Relaxed structures from a DFT study of SiH3 adsorbed on Ru(0001), with a quarter layer of O in hcp hollows (2×2)

They can include metastable forms and reference structures, such as a clean host or a free molecule. Learned potentials proposed many of the starting structures, and made any amorphous part.

A slab (H3O4Ru64Si), relaxed in r2SCAN+rVV10 with the first 32 atoms held:
72
Lattice="10.788 0 0 -5.394 9.3427 0 0 0 24" pbc="T T F"
Ru 0 1.557 5
Ru 2.697 1.557 5
Ru 5.394 1.557 5
Ru 8.091 1.557 5
Ru -1.349 3.893 5
Ru 1.349 3.893 5
Ru 4.045 3.893 5
Ru 6.743 3.893 5
Ru -2.697 6.229 5
Ru 0 6.229 5
Ru 2.697 6.229 5
Ru 5.394 6.229 5
Ru -4.045 8.564 5
Ru -1.349 8.564 5
Ru 1.349 8.564 5
Ru 4.045 8.564 5
Ru 1.349 0.779 7.126
Ru 4.045 0.779 7.126
Ru 6.743 0.779 7.126
Ru 9.44 0.779 7.126
Ru 0 3.114 7.126
Ru 2.697 3.114 7.126
Ru 5.394 3.114 7.126
Ru 8.091 3.114 7.126
Ru -1.349 5.45 7.126
Ru 1.349 5.45 7.126
Ru 4.045 5.45 7.126
Ru 6.743 5.45 7.126
Ru -2.697 7.786 7.126
Ru 0 7.786 7.126
Ru 2.697 7.786 7.126
Ru 5.394 7.786 7.126
Ru 0.014 1.554 9.221
Ru 5.398 1.555 9.209
Ru -2.695 6.228 9.223
Ru 2.703 6.218 9.213
Ru -1.372 8.584 9.249
Ru 2.717 1.521 9.279
Ru 8.1 1.53 9.256
Ru -1.322 3.905 9.271
Ru 1.32 3.909 9.264
Ru 4.076 3.897 9.273
Ru 6.721 3.912 9.267
Ru 0.01 6.199 9.271
Ru 5.397 6.199 9.273
Ru -4.013 8.578 9.266
Ru 1.375 8.568 9.259
Ru 4.019 8.572 9.259
Ru 6.838 0.725 11.335
Ru 9.346 0.73 11.341
Ru 8.087 3.116 11.258
Ru -0.011 7.801 11.257
Ru 5.396 7.79 11.257
Ru 2.695 7.871 11.35
Ru 1.385 0.716 11.382
Ru 2.683 3.142 11.359
Ru -0.02 3.212 11.352
Ru 5.415 3.206 11.354
Ru -1.267 5.412 11.356
Ru 1.267 5.418 11.363
Ru 4.128 5.408 11.361
Ru 6.663 5.415 11.364
Ru -2.702 7.863 11.354
Ru 3.992 0.738 11.455
O -0.087 1.573 12.481
O 5.538 1.575 12.503
O -2.686 6.226 12.496
O 2.702 6.241 12.491
H 2.523 3.391 13.051
Si 2.895 1.761 13.386
H 1.695 1.348 14.162
H 3.964 1.985 14.392

A slab (H3O4Ru64Si), relaxed in r2SCAN+rVV10 with the first 32 atoms held:
72
Lattice="10.788 0 0 -5.394 9.3427 0 0 0 24" pbc="T T F"
Ru 0 1.557 5
Ru 2.697 1.557 5
Ru 5.394 1.557 5
Ru 8.091 1.557 5
Ru -1.349 3.893 5
Ru 1.349 3.893 5
Ru 4.045 3.893 5
Ru 6.743 3.893 5
Ru -2.697 6.229 5
Ru 0 6.229 5
Ru 2.697 6.229 5
Ru 5.394 6.229 5
Ru -4.045 8.564 5
Ru -1.349 8.564 5
Ru 1.349 8.564 5
Ru 4.045 8.564 5
Ru 1.349 0.779 7.126
Ru 4.045 0.779 7.126
Ru 6.743 0.779 7.126
Ru 9.44 0.779 7.126
Ru 0 3.114 7.126
Ru 2.697 3.114 7.126
Ru 5.394 3.114 7.126
Ru 8.091 3.114 7.126
Ru -1.349 5.45 7.126
Ru 1.349 5.45 7.126
Ru 4.045 5.45 7.126
Ru 6.743 5.45 7.126
Ru -2.697 7.786 7.126
Ru 0 7.786 7.126
Ru 2.697 7.786 7.126
Ru 5.394 7.786 7.126
Ru 5.398 1.538 9.182
Ru 0.008 1.553 9.208
Ru -2.692 6.228 9.233
Ru 2.691 6.235 9.191
Ru 2.708 1.539 9.264
Ru 8.093 1.537 9.264
Ru -1.326 3.898 9.263
Ru 1.331 3.902 9.259
Ru 4.068 3.915 9.278
Ru 6.715 3.912 9.285
Ru 0.003 6.194 9.255
Ru 5.406 6.214 9.296
Ru -4.02 8.576 9.253
Ru -1.376 8.583 9.255
Ru 1.379 8.577 9.26
Ru 4.023 8.571 9.266
Ru -0.003 7.789 11.248
Ru 2.688 3.113 11.278
Ru 8.098 3.105 11.273
Ru -1.241 5.397 11.343
Ru 1.265 5.401 11.345
Ru 5.387 7.847 11.302
Ru -2.686 7.891 11.341
Ru 1.435 0.731 11.352
Ru 3.966 0.737 11.354
Ru 6.827 0.737 11.351
Ru 9.353 0.733 11.354
Ru 5.385 3.098 11.385
Ru 0.005 3.201 11.351
Ru 2.683 7.876 11.36
Ru 6.755 5.409 11.533
Ru 4.05 5.466 11.488
O 5.403 1.41 12.531
O 0.002 1.552 12.483
O -2.494 6.335 12.51
H 4.867 6.646 12.506
O 2.505 6.298 12.553
Si 5.176 4.436 13.227
H 6.602 5.195 13.281
H 4.968 4.297 14.691

A slab (H3O4Ru64Si), relaxed in r2SCAN+rVV10 with the first 32 atoms held:
72
Lattice="10.788 0 0 -5.394 9.3427 0 0 0 24" pbc="T T F"
Ru 0 1.557 5
Ru 2.697 1.557 5
Ru 5.394 1.557 5
Ru 8.091 1.557 5
Ru -1.349 3.893 5
Ru 1.349 3.893 5
Ru 4.045 3.893 5
Ru 6.743 3.893 5
Ru -2.697 6.229 5
Ru 0 6.229 5
Ru 2.697 6.229 5
Ru 5.394 6.229 5
Ru -4.045 8.564 5
Ru -1.349 8.564 5
Ru 1.349 8.564 5
Ru 4.045 8.564 5
Ru 1.349 0.779 7.126
Ru 4.045 0.779 7.126
Ru 6.743 0.779 7.126
Ru 9.44 0.779 7.126
Ru 0 3.114 7.126
Ru 2.697 3.114 7.126
Ru 5.394 3.114 7.126
Ru 8.091 3.114 7.126
Ru -1.349 5.45 7.126
Ru 1.349 5.45 7.126
Ru 4.045 5.45 7.126
Ru 6.743 5.45 7.126
Ru -2.697 7.786 7.126
Ru 0 7.786 7.126
Ru 2.697 7.786 7.126
Ru 5.394 7.786 7.126
Ru 0.01 1.552 9.226
Ru 5.4 1.555 9.205
Ru -2.689 6.228 9.207
Ru 2.7 6.227 9.213
Ru 2.705 1.522 9.255
Ru 8.104 1.526 9.269
Ru -1.314 3.897 9.264
Ru 1.331 3.912 9.267
Ru 4.069 3.904 9.256
Ru 6.722 3.904 9.256
Ru 0.002 6.198 9.264
Ru 5.397 6.199 9.253
Ru -4.016 8.572 9.271
Ru -1.377 8.58 9.257
Ru 1.373 8.579 9.268
Ru 4.021 8.576 9.267
Ru 2.709 3.097 11.257
Ru 8.095 3.113 11.255
Ru 5.397 3.207 11.345
Ru 6.668 5.389 11.346
Ru 5.382 7.769 11.279
Ru 6.841 0.747 11.357
Ru 9.374 0.727 11.361
Ru 1.415 0.769 11.37
Ru 4.022 0.814 11.417
Ru 0.017 3.2 11.355
Ru -1.269 5.372 11.353
Ru 1.281 5.399 11.362
Ru 4.136 5.4 11.35
Ru 0.038 7.766 11.354
Ru 2.711 7.875 11.358
Ru -2.729 7.772 11.492
O -0.017 1.586 12.503
O 5.517 1.661 12.543
O 2.724 6.215 12.483
H -4.067 8.414 12.453
O -2.706 6.01 12.558
H 0.223 7.702 13.044
Si -1.301 8.578 13.13
H -1.326 8.653 14.611

A slab (H3O4Ru64Si), relaxed in r2SCAN+rVV10 with the first 32 atoms held:
72
Lattice="10.788 0 0 -5.394 9.3427 0 0 0 24" pbc="T T F"
Ru 0 1.557 5
Ru 2.697 1.557 5
Ru 5.394 1.557 5
Ru 8.091 1.557 5
Ru -1.349 3.893 5
Ru 1.349 3.893 5
Ru 4.045 3.893 5
Ru 6.743 3.893 5
Ru -2.697 6.229 5
Ru 0 6.229 5
Ru 2.697 6.229 5
Ru 5.394 6.229 5
Ru -4.045 8.564 5
Ru -1.349 8.564 5
Ru 1.349 8.564 5
Ru 4.045 8.564 5
Ru 1.349 0.779 7.126
Ru 4.045 0.779 7.126
Ru 6.743 0.779 7.126
Ru 9.44 0.779 7.126
Ru 0 3.114 7.126
Ru 2.697 3.114 7.126
Ru 5.394 3.114 7.126
Ru 8.091 3.114 7.126
Ru -1.349 5.45 7.126
Ru 1.349 5.45 7.126
Ru 4.045 5.45 7.126
Ru 6.743 5.45 7.126
Ru -2.697 7.786 7.126
Ru 0 7.786 7.126
Ru 2.697 7.786 7.126
Ru 5.394 7.786 7.126
Ru 0.013 1.548 9.219
Ru 5.389 1.556 9.222
Ru 6.728 3.885 9.219
Ru 0.011 6.213 9.249
Ru 2.708 6.222 9.217
Ru 5.396 6.199 9.244
Ru -4.024 8.575 9.244
Ru -1.35 8.587 9.245
Ru 2.701 1.53 9.27
Ru 8.1 1.53 9.275
Ru -1.331 3.898 9.257
Ru 1.327 3.909 9.267
Ru 4.081 3.908 9.278
Ru -2.693 6.232 9.254
Ru 1.368 8.564 9.284
Ru 4.021 8.579 9.26
Ru 3.978 0.761 11.346
Ru 2.699 3.124 11.265
Ru 8.096 3.152 11.272
Ru -1.288 5.417 11.309
Ru -2.673 7.834 11.328
Ru -0.024 7.763 11.269
Ru 5.391 7.787 11.317
Ru 6.823 0.734 11.362
Ru 9.359 0.747 11.362
Ru 1.429 0.752 11.35
Ru 0.003 3.208 11.354
Ru 5.377 3.2 11.357
Ru 1.266 5.404 11.354
Ru 4.11 5.388 11.369
Ru 6.708 5.423 11.384
Ru 2.689 7.876 11.367
H 8.027 4.715 12.397
O 0.01 1.579 12.478
O 5.407 1.557 12.486
O 2.683 6.219 12.487
H 5.271 8.003 13.003
Si 6.579 6.89 13.284
O -2.829 7.744 13.368
H 6.092 6.445 14.613

A slab (H3O4Ru64Si), relaxed in rev-vdW-DF2 with the first 32 atoms held:
72
Lattice="10.8452 0 0 -5.4226 9.3922 0 0 0 24.1272" pbc="T T F"
Ru 0 1.565 5.027
Ru 2.711 1.565 5.027
Ru 5.423 1.565 5.027
Ru 8.134 1.565 5.027
Ru -1.356 3.914 5.027
Ru 1.356 3.914 5.027
Ru 4.066 3.914 5.027
Ru 6.779 3.914 5.027
Ru -2.711 6.262 5.027
Ru 0 6.262 5.027
Ru 2.711 6.262 5.027
Ru 5.423 6.262 5.027
Ru -4.066 8.609 5.027
Ru -1.356 8.609 5.027
Ru 1.356 8.609 5.027
Ru 4.066 8.609 5.027
Ru 1.356 0.783 7.164
Ru 4.066 0.783 7.164
Ru 6.779 0.783 7.164
Ru 9.49 0.783 7.164
Ru 0 3.131 7.164
Ru 2.711 3.131 7.164
Ru 5.423 3.131 7.164
Ru 8.134 3.131 7.164
Ru -1.356 5.479 7.164
Ru 1.356 5.479 7.164
Ru 4.066 5.479 7.164
Ru 6.779 5.479 7.164
Ru -2.711 7.827 7.164
Ru 0 7.827 7.164
Ru 2.711 7.827 7.164
Ru 5.423 7.827 7.164
Ru 2.73 1.531 9.325
Ru 8.143 1.54 9.304
Ru 0.013 1.563 9.271
Ru 5.427 1.564 9.26
Ru -1.33 3.925 9.318
Ru 1.329 3.929 9.311
Ru 4.096 3.918 9.319
Ru 6.758 3.932 9.314
Ru 0.01 6.234 9.319
Ru 5.425 6.234 9.32
Ru -2.709 6.261 9.273
Ru 2.717 6.252 9.264
Ru -4.037 8.621 9.312
Ru -1.377 8.627 9.299
Ru 1.38 8.613 9.307
Ru 4.043 8.617 9.306
Ru 8.13 3.132 11.32
Ru -0.01 7.842 11.321
Ru 5.425 7.831 11.32
Ru 1.392 0.72 11.436
Ru 6.872 0.73 11.397
Ru 9.399 0.735 11.402
Ru -0.02 3.225 11.412
Ru 2.698 3.156 11.414
Ru 5.444 3.221 11.413
Ru -1.275 5.441 11.417
Ru 1.276 5.448 11.422
Ru 4.149 5.438 11.42
Ru 6.702 5.446 11.423
Ru -2.717 7.903 11.414
Ru 2.709 7.91 11.41
Ru 4.015 0.743 11.511
O -0.081 1.581 12.549
O 5.563 1.585 12.571
O -2.7 6.259 12.563
O 2.717 6.272 12.559
H 2.535 3.397 13.121
Si 2.916 1.763 13.463
H 1.712 1.348 14.248
H 3.997 1.999 14.468

A slab (H3O4Ru64Si), relaxed in vdW-DF2 with the first 32 atoms held:
72
Lattice="11.1785 0 0 -5.5893 9.6809 0 0 0 24.8688" pbc="T T F"
Ru 0 1.613 5.181
Ru 2.795 1.613 5.181
Ru 5.589 1.613 5.181
Ru 8.384 1.613 5.181
Ru -1.398 4.034 5.181
Ru 1.398 4.034 5.181
Ru 4.191 4.034 5.181
Ru 6.987 4.034 5.181
Ru -2.795 6.455 5.181
Ru 0 6.455 5.181
Ru 2.795 6.455 5.181
Ru 5.589 6.455 5.181
Ru -4.191 8.874 5.181
Ru -1.398 8.874 5.181
Ru 1.398 8.874 5.181
Ru 4.191 8.874 5.181
Ru 1.398 0.807 7.384
Ru 4.191 0.807 7.384
Ru 6.987 0.807 7.384
Ru 9.782 0.807 7.384
Ru 0 3.227 7.384
Ru 2.795 3.227 7.384
Ru 5.589 3.227 7.384
Ru 8.384 3.227 7.384
Ru -1.398 5.647 7.384
Ru 1.398 5.647 7.384
Ru 4.191 5.647 7.384
Ru 6.987 5.647 7.384
Ru -2.795 8.068 7.384
Ru 0 8.068 7.384
Ru 2.795 8.068 7.384
Ru 5.589 8.068 7.384
Ru 0.011 1.611 9.548
Ru 5.591 1.611 9.536
Ru 2.799 6.446 9.54
Ru -2.794 6.455 9.548
Ru 2.824 1.574 9.623
Ru 8.397 1.583 9.594
Ru -1.365 4.048 9.606
Ru 4.222 4.038 9.613
Ru 1.37 4.053 9.606
Ru 6.962 4.056 9.599
Ru 0.011 6.423 9.61
Ru 5.591 6.42 9.608
Ru -4.153 8.885 9.598
Ru -1.419 8.895 9.577
Ru 1.425 8.88 9.598
Ru 4.161 8.886 9.594
Ru 8.382 3.231 11.658
Ru -0.017 8.094 11.662
Ru 5.589 8.072 11.657
Ru 1.433 0.732 11.768
Ru 7.094 0.748 11.75
Ru 9.675 0.752 11.759
Ru 2.78 3.246 11.763
Ru -0.021 3.342 11.766
Ru 5.619 3.335 11.761
Ru -1.305 5.606 11.769
Ru 1.301 5.613 11.778
Ru 4.288 5.599 11.773
Ru 6.895 5.609 11.777
Ru -2.8 8.169 11.766
Ru 2.792 8.168 11.766
Ru 4.099 0.77 11.921
O -0.067 1.627 12.888
O 5.748 1.642 12.917
O -2.784 6.46 12.901
O 2.8 6.462 12.898
H 2.643 3.384 13.548
Si 3.072 1.838 13.931
H 1.881 1.385 14.689
H 4.141 2.124 14.918

A slab (H3O4Ru64Si), relaxed in RPBE with the first 32 atoms held:
72
Lattice="10.939 0 0 -5.4695 9.4735 0 0 0 24.336" pbc="T T F"
Ru 0 1.579 5.07
Ru 2.735 1.579 5.07
Ru 5.47 1.579 5.07
Ru 8.204 1.579 5.07
Ru -1.368 3.947 5.07
Ru 1.368 3.947 5.07
Ru 4.102 3.947 5.07
Ru 6.837 3.947 5.07
Ru -2.735 6.316 5.07
Ru 0 6.316 5.07
Ru 2.735 6.316 5.07
Ru 5.469 6.316 5.07
Ru -4.102 8.684 5.07
Ru -1.368 8.684 5.07
Ru 1.368 8.684 5.07
Ru 4.102 8.684 5.07
Ru 1.368 0.79 7.226
Ru 4.102 0.79 7.226
Ru 6.837 0.79 7.226
Ru 9.572 0.79 7.226
Ru 0 3.158 7.226
Ru 2.735 3.158 7.226
Ru 5.469 3.158 7.226
Ru 8.204 3.158 7.226
Ru -1.368 5.526 7.226
Ru 1.368 5.526 7.226
Ru 4.102 5.526 7.226
Ru 6.837 5.526 7.226
Ru -2.735 7.895 7.226
Ru 0 7.895 7.226
Ru 2.735 7.895 7.226
Ru 5.47 7.895 7.226
Ru 0.014 1.576 9.347
Ru 5.473 1.578 9.335
Ru -2.733 6.316 9.349
Ru 2.74 6.306 9.339
Ru 2.755 1.542 9.411
Ru 8.213 1.551 9.385
Ru -1.339 3.961 9.4
Ru 1.339 3.964 9.396
Ru 4.132 3.952 9.404
Ru 6.813 3.967 9.396
Ru 0.01 6.285 9.401
Ru 5.471 6.285 9.402
Ru -4.069 8.698 9.395
Ru -1.391 8.704 9.38
Ru 1.394 8.688 9.388
Ru 4.075 8.693 9.387
Ru 8.2 3.161 11.41
Ru -0.011 7.911 11.412
Ru 5.471 7.899 11.411
Ru 1.403 0.727 11.537
Ru 6.932 0.737 11.492
Ru 9.478 0.741 11.496
Ru 2.721 3.182 11.517
Ru -0.022 3.256 11.509
Ru 5.492 3.25 11.511
Ru -1.287 5.489 11.513
Ru 1.286 5.495 11.521
Ru 4.184 5.486 11.518
Ru 6.758 5.493 11.52
Ru -2.74 7.973 11.512
Ru 2.732 7.982 11.505
Ru 4.046 0.752 11.62
O -0.092 1.593 12.654
O 5.622 1.598 12.679
O -2.724 6.314 12.671
O 2.74 6.333 12.665
H 2.558 3.415 13.233
Si 2.946 1.785 13.578
H 1.749 1.37 14.38
H 4.016 2.032 14.597

A slab (H3O4Ru64Si), relaxed in rev-vdW-DF2 with the first 32 atoms held:
72
Lattice="10.8452 0 0 -5.4226 9.3922 0 0 0 24.1272" pbc="T T F"
Ru 0 1.565 5.027
Ru 2.711 1.565 5.027
Ru 5.423 1.565 5.027
Ru 8.134 1.565 5.027
Ru -1.356 3.914 5.027
Ru 1.356 3.914 5.027
Ru 4.066 3.914 5.027
Ru 6.779 3.914 5.027
Ru -2.711 6.262 5.027
Ru 0 6.262 5.027
Ru 2.711 6.262 5.027
Ru 5.423 6.262 5.027
Ru -4.066 8.609 5.027
Ru -1.356 8.609 5.027
Ru 1.356 8.609 5.027
Ru 4.066 8.609 5.027
Ru 1.356 0.783 7.164
Ru 4.066 0.783 7.164
Ru 6.779 0.783 7.164
Ru 9.49 0.783 7.164
Ru 0 3.131 7.164
Ru 2.711 3.131 7.164
Ru 5.423 3.131 7.164
Ru 8.134 3.131 7.164
Ru -1.356 5.479 7.164
Ru 1.356 5.479 7.164
Ru 4.066 5.479 7.164
Ru 6.779 5.479 7.164
Ru -2.711 7.827 7.164
Ru 0 7.827 7.164
Ru 2.711 7.827 7.164
Ru 5.423 7.827 7.164
Ru 2.714 1.54 9.317
Ru 8.142 1.54 9.323
Ru 0.012 1.558 9.268
Ru 5.418 1.565 9.271
Ru -1.34 3.918 9.303
Ru 1.336 3.928 9.314
Ru 4.1 3.928 9.323
Ru 6.765 3.904 9.269
Ru 0.01 6.248 9.296
Ru 5.424 6.234 9.293
Ru -2.707 6.266 9.303
Ru 2.722 6.256 9.267
Ru -4.046 8.62 9.294
Ru -1.357 8.631 9.294
Ru 1.373 8.609 9.332
Ru 4.043 8.624 9.308
Ru 2.713 3.14 11.325
Ru 8.139 3.169 11.335
Ru -0.025 7.803 11.332
Ru 6.857 0.739 11.422
Ru 1.435 0.758 11.409
Ru 4 0.767 11.407
Ru 9.41 0.752 11.422
Ru 0.003 3.222 11.413
Ru 5.404 3.214 11.417
Ru -1.296 5.448 11.369
Ru 1.275 5.434 11.414
Ru 4.129 5.418 11.428
Ru 6.746 5.455 11.437
Ru 5.419 7.828 11.375
Ru -2.687 7.872 11.392
Ru 2.702 7.916 11.425
O 0.008 1.585 12.547
H 8.076 4.732 12.461
O 5.436 1.565 12.555
O 2.697 6.254 12.555
H 5.296 8.043 13.074
Si 6.6 6.909 13.358
O -2.851 7.767 13.436
H 6.11 6.472 14.699

A slab (H3O4Ru64Si), relaxed in vdW-DF2 with the first 32 atoms held:
72
Lattice="11.1785 0 0 -5.5893 9.6809 0 0 0 24.8688" pbc="T T F"
Ru 0 1.613 5.181
Ru 2.795 1.613 5.181
Ru 5.589 1.613 5.181
Ru 8.384 1.613 5.181
Ru -1.398 4.034 5.181
Ru 1.398 4.034 5.181
Ru 4.191 4.034 5.181
Ru 6.987 4.034 5.181
Ru -2.795 6.455 5.181
Ru 0 6.455 5.181
Ru 2.795 6.455 5.181
Ru 5.589 6.455 5.181
Ru -4.191 8.874 5.181
Ru -1.398 8.874 5.181
Ru 1.398 8.874 5.181
Ru 4.191 8.874 5.181
Ru 1.398 0.807 7.384
Ru 4.191 0.807 7.384
Ru 6.987 0.807 7.384
Ru 9.782 0.807 7.384
Ru 0 3.227 7.384
Ru 2.795 3.227 7.384
Ru 5.589 3.227 7.384
Ru 8.384 3.227 7.384
Ru -1.398 5.647 7.384
Ru 1.398 5.647 7.384
Ru 4.191 5.647 7.384
Ru 6.987 5.647 7.384
Ru -2.795 8.068 7.384
Ru 0 8.068 7.384
Ru 2.795 8.068 7.384
Ru 5.589 8.068 7.384
Ru 0.011 1.605 9.543
Ru 5.583 1.614 9.546
Ru 6.97 4.026 9.547
Ru 2.804 6.45 9.542
Ru 2.798 1.581 9.606
Ru 8.392 1.583 9.614
Ru -1.381 4.038 9.589
Ru 1.371 4.052 9.601
Ru 4.234 4.051 9.614
Ru 0.012 6.438 9.582
Ru 5.594 6.422 9.584
Ru -2.794 6.461 9.595
Ru -4.169 8.885 9.582
Ru -1.4 8.899 9.578
Ru 1.418 8.875 9.622
Ru 4.167 8.891 9.603
Ru 2.794 3.237 11.664
Ru 8.383 3.272 11.675
Ru -1.326 5.611 11.717
Ru -0.032 8.04 11.671
Ru -2.765 8.128 11.747
Ru 5.586 8.062 11.725
Ru 1.492 0.775 11.76
Ru 4.107 0.78 11.761
Ru 7.075 0.756 11.776
Ru 9.685 0.771 11.776
Ru 0.002 3.336 11.767
Ru 5.572 3.335 11.773
Ru 1.296 5.595 11.768
Ru 4.264 5.576 11.777
Ru 6.933 5.622 11.818
Ru 2.783 8.173 11.779
H 8.34 4.877 12.781
O 0.01 1.633 12.881
O 5.597 1.619 12.889
O 2.78 6.442 12.891
H 5.549 8.198 13.485
Si 6.808 7.099 13.784
O -2.976 7.958 13.841
H 6.336 6.635 15.111

A slab (H3O4Ru64Si), relaxed in RPBE with the first 32 atoms held:
72
Lattice="10.939 0 0 -5.4695 9.4735 0 0 0 24.336" pbc="T T F"
Ru 0 1.579 5.07
Ru 2.735 1.579 5.07
Ru 5.47 1.579 5.07
Ru 8.204 1.579 5.07
Ru -1.368 3.947 5.07
Ru 1.368 3.947 5.07
Ru 4.102 3.947 5.07
Ru 6.837 3.947 5.07
Ru -2.735 6.316 5.07
Ru 0 6.316 5.07
Ru 2.735 6.316 5.07
Ru 5.469 6.316 5.07
Ru -4.102 8.684 5.07
Ru -1.368 8.684 5.07
Ru 1.368 8.684 5.07
Ru 4.102 8.684 5.07
Ru 1.368 0.79 7.226
Ru 4.102 0.79 7.226
Ru 6.837 0.79 7.226
Ru 9.572 0.79 7.226
Ru 0 3.158 7.226
Ru 2.735 3.158 7.226
Ru 5.469 3.158 7.226
Ru 8.204 3.158 7.226
Ru -1.368 5.526 7.226
Ru 1.368 5.526 7.226
Ru 4.102 5.526 7.226
Ru 6.837 5.526 7.226
Ru -2.735 7.895 7.226
Ru 0 7.895 7.226
Ru 2.735 7.895 7.226
Ru 5.47 7.895 7.226
Ru 0.012 1.571 9.343
Ru 5.465 1.579 9.346
Ru 6.821 3.939 9.348
Ru 2.745 6.31 9.342
Ru 2.738 1.551 9.398
Ru 8.213 1.551 9.405
Ru -1.35 3.952 9.384
Ru 1.346 3.964 9.395
Ru 4.138 3.964 9.405
Ru -2.731 6.322 9.384
Ru 0.011 6.3 9.378
Ru 5.47 6.287 9.374
Ru -4.079 8.695 9.377
Ru -1.372 8.707 9.376
Ru 1.387 8.684 9.415
Ru 4.078 8.698 9.393
Ru 2.737 3.167 11.416
Ru 8.209 3.199 11.427
Ru -0.026 7.87 11.422
Ru 6.917 0.745 11.519
Ru 1.445 0.768 11.505
Ru 4.036 0.775 11.501
Ru 9.491 0.758 11.52
Ru 5.45 3.243 11.513
Ru 0.004 3.251 11.508
Ru -1.305 5.49 11.463
Ru 1.286 5.48 11.508
Ru 4.163 5.464 11.525
Ru 6.802 5.5 11.54
Ru -2.711 7.948 11.497
Ru 5.47 7.893 11.476
Ru 2.726 7.985 11.524
H 8.139 4.773 12.546
O 0.008 1.605 12.653
O 5.483 1.579 12.661
O 2.715 6.305 12.661
H 5.357 8.097 13.18
Si 6.674 6.975 13.463
O -2.867 7.838 13.572
H 6.176 6.529 14.803

A slab (O4Ru64), relaxed in r2SCAN+rVV10 with the first 32 atoms held:
68
Lattice="10.788 0 0 -5.394 9.3427 0 0 0 24" pbc="T T F"
Ru 0 1.557 5
Ru 2.697 1.557 5
Ru 5.394 1.557 5
Ru 8.091 1.557 5
Ru -1.349 3.893 5
Ru 1.349 3.893 5
Ru 4.045 3.893 5
Ru 6.743 3.893 5
Ru -2.697 6.229 5
Ru 0 6.229 5
Ru 2.697 6.229 5
Ru 5.394 6.229 5
Ru -4.045 8.564 5
Ru -1.349 8.564 5
Ru 1.349 8.564 5
Ru 4.045 8.564 5
Ru 1.349 0.779 7.126
Ru 4.045 0.779 7.126
Ru 6.743 0.779 7.126
Ru 9.44 0.779 7.126
Ru 0 3.114 7.126
Ru 2.697 3.114 7.126
Ru 5.394 3.114 7.126
Ru 8.091 3.114 7.126
Ru -1.349 5.45 7.126
Ru 1.349 5.45 7.126
Ru 4.045 5.45 7.126
Ru 6.743 5.45 7.126
Ru -2.697 7.786 7.126
Ru 0 7.786 7.126
Ru 2.697 7.786 7.126
Ru 5.394 7.786 7.126
Ru 0.007 1.551 9.216
Ru 5.392 1.558 9.214
Ru 6.727 3.886 9.241
Ru -2.692 6.226 9.249
Ru 2.706 6.226 9.215
Ru -1.35 8.581 9.241
Ru 2.711 1.524 9.277
Ru 8.101 1.537 9.277
Ru -1.333 3.895 9.258
Ru 1.328 3.905 9.266
Ru 4.081 3.898 9.277
Ru 0.007 6.214 9.258
Ru 5.394 6.207 9.25
Ru -4.027 8.575 9.25
Ru 1.371 8.566 9.277
Ru 4.027 8.575 9.259
Ru 2.7 3.113 11.271
Ru 8.09 3.171 11.271
Ru -1.294 5.419 11.298
Ru 5.469 7.743 11.312
Ru -0.05 7.758 11.272
Ru 3.947 0.722 11.362
Ru 6.823 0.733 11.359
Ru 9.367 0.736 11.364
Ru 1.415 0.776 11.358
Ru -0.008 3.209 11.355
Ru 5.394 3.229 11.362
Ru 1.262 5.41 11.355
Ru 4.081 5.394 11.358
Ru 6.715 5.47 11.379
Ru -2.727 7.8 11.379
Ru 2.698 7.87 11.364
O -0.007 1.577 12.492
O 5.394 1.557 12.458
O 2.676 6.226 12.492
O -4.041 7.004 12.702
